Relaxed structures from a DFT study of a free-standing (001) film of 6 cation layers cut from polar orthorhombic (Pca21) HfO2; polar axis c, with 1 HF taken up on each face per 26 Å² cell, faces named by its polarization as cut

They can include metastable forms, forms that only their symmetry keeps from distorting, and reference structures, such as a clean host or a free molecule. Many lattices were held, and may come from another functional. Learned potentials proposed many of the starting structures, and made any amorphous part.

A film (2 F, 2 H, 12 Hf and 24 O atoms), relaxed in r2SCAN+rVV10:
40
Lattice="5.0147 0 0 0 5.2247 0 0 0 29.8" pbc="T T F"
H 1.081 2.755 6.988
F 2.728 3.238 7.034
O 0.419 2.266 7.511
O 4.935 4.878 7.581
Hf 4.002 3.436 8.5
Hf 1.002 0.731 8.784
O 2.522 2.042 9.54
O 2.503 4.669 9.483
O 0.001 2.086 10.031
O 4.978 4.696 10.141
Hf 1.47 3.378 10.93
Hf 3.55 0.794 10.959
O 2.922 2.489 12.022
O 2.088 5.09 11.987
O 4.599 0.717 12.722
O 0.433 3.316 12.706
Hf 3.975 2.435 13.775
Hf 1.06 5.039 13.763
O 2.482 1.106 14.649
O 2.547 3.718 14.657
O 0.042 1.204 15.183
O 4.991 3.819 15.171
Hf 1.466 2.492 16.067
Hf 3.564 5.108 16.055
O 2.951 1.608 17.111
O 2.065 4.238 17.099
O 0.436 2.436 17.839
O 4.57 5.029 17.836
Hf 3.995 1.533 18.891
Hf 1.059 4.169 18.876
O 2.558 2.845 19.685
O 2.479 0.226 19.794
O 0.058 0.31 20.288
O 0.013 2.927 20.339
Hf 3.532 4.181 21.046
Hf 1.514 1.655 21.317
O 2.375 3.171 22.222
O 2.991 0.554 22.278
H 3.67 1.026 22.799
F 0.263 1.476 22.812

A film (2 F, 2 H, 12 Hf and 24 O atoms), relaxed in r2SCAN+rVV10:
40
Lattice="5.0147 0 0 0 5.2247 0 0 0 30.1" pbc="T T F"
H 0.574 1.934 6.982
F 4.213 3.215 7.038
O 3.544 0.553 7.148
O 1.21 1.249 7.239
Hf 0.025 4.943 8.021
Hf 2.917 2.093 8.259
O 1.433 3.507 8.597
O 4.547 1.17 9.42
O 4.052 3.83 9.582
O 2.161 1.449 10.077
Hf 0.594 2.74 10.493
Hf 3.442 0.098 10.98
O 1.776 4.179 11.288
O 4.991 1.262 11.953
O 4.478 3.779 12.169
O 2.689 0.796 12.839
Hf 1.004 4.894 13.149
Hf 3.867 2.295 13.573
O 2.16 3.381 13.863
O 0.393 1.159 14.558
O 4.889 3.868 14.771
O 3.14 1.666 15.495
Hf 1.421 2.737 15.759
Hf 4.277 0.12 16.18
O 2.548 4.293 16.438
O 0.803 1.254 17.161
O 0.278 3.762 17.376
O 3.563 0.727 18.116
Hf 1.829 4.912 18.353
Hf 4.676 2.288 18.795
O 2.946 3.344 19.041
O 1.187 1.151 19.758
O 0.696 3.872 19.963
O 3.907 1.678 20.744
Hf 2.281 2.844 21.016
Hf 0.05 0.092 21.295
O 3.397 4.334 21.628
O 1.309 1.442 22.37
F 0.999 3.939 22.519
H 0.974 1.948 23.118
